Relaxed surfaces of Mg2TeSe (R3m)

Miller indices refer to the conventional cell with roughly a = 4.4 Å, c = 21.7 Å. A slab's termination, or an adsorbate's site, needn't be the most stable one. Unless it was free, the lattice is the bulk crystal's, which may come from another functional.

A (11-20) slab (14 Mg, 7 Se and 7 Te atoms), relaxed in r2SCAN:
28
Lattice="7.5931 0 0 2.531 7.183 0 0 0 27.4716" pbc="T T F"
Te 5.145 6.182 6.769
Se 7.569 2.6 7.292
Mg 0.273 0.14 7.496
Mg 5.346 3.654 7.797
Mg 6.245 7.148 9.127
Te 8.79 6.082 9.301
Mg 1.212 3.292 9.406
Se 3.731 2.539 9.453
Te 5.034 6.097 11.446
Mg 10.059 7.136 11.528
Se 7.527 2.531 11.586
Mg 5.007 3.286 11.615
Se 3.716 2.51 13.736
Mg 1.203 3.281 13.736
Te 8.806 6.074 13.736
Mg 6.247 7.107 13.736
Se 7.527 2.531 15.885
Mg 5.007 3.286 15.856
Mg 10.059 7.136 15.944
Te 5.034 6.097 16.026
Se 3.731 2.539 18.019
Mg 1.212 3.292 18.065
Te 8.79 6.082 18.171
Mg 6.245 7.148 18.344
Mg 5.346 3.654 19.674
Mg 0.273 0.14 19.976
Se 7.569 2.6 20.179
Te 5.145 6.182 20.702

A (01-18) slab (14 Mg, 7 Se and 7 Te atoms), relaxed in r2SCAN with the first 12 atoms held:
28
Lattice="4.3839 0 0 0 12.4134 0 0 0 27.7202" pbc="T T F"
Te 2.192 4.606 11.635
Mg 0 12.307 11.554
Se 2.192 10.842 11.676
Mg 0 6.255 11.773
Te 0 1.51 13.832
Mg 2.192 9.21 13.751
Se 0 7.746 13.873
Mg 2.192 3.159 13.97
Mg 0 6.114 15.947
Te 2.192 10.827 16.029
Se 2.192 4.649 16.07
Mg 0 0.063 16.167
Te 2.192 10.829 6.983
Se 2.192 4.377 7.309
Mg 0 12.208 7.672
Mg 0 5.525 7.83
Mg 2.192 2.918 9.387
Te 0 7.772 9.432
Mg 2.192 9.479 9.423
Se 0 1.505 9.53
Se 0 1.657 18.157
Mg 2.192 3.078 18.203
Te 0 7.689 18.304
Mg 2.192 9.406 18.446
Mg 0 12.178 19.867
Mg 0 5.638 20.106
Se 2.192 11.047 20.395
Te 2.192 4.218 20.742

A (01-15) slab (10 Mg, 5 Se and 5 Te atoms), relaxed in r2SCAN with the first 8 atoms held:
20
Lattice="4.3839 0 0 2.1919 9.5725 0 0 0 27.4177" pbc="T T F"
Mg 4.384 0.829 11.256
Se 4.384 9.004 11.711
Mg 2.192 4.562 12.858
Te 4.384 2.925 13.102
Mg 4.384 7.892 14.105
Se 2.192 6.495 14.56
Mg 4.384 2.053 15.706
Te 2.192 0.416 15.951
Te 4.384 7.889 7.078
Mg 2.192 9.338 7.492
Se 4.384 1.92 8.831
Mg 2.192 3.147 9.268
Mg 4.384 7.249 9.833
Te 2.192 5.621 10.221
Mg 2.192 5.574 17.122
Se 4.384 4.123 17.18
Mg 4.384 9.025 18.756
Te 2.192 7.4 19.115
Mg 4.384 2.644 19.307
Se 2.192 1.688 20.024
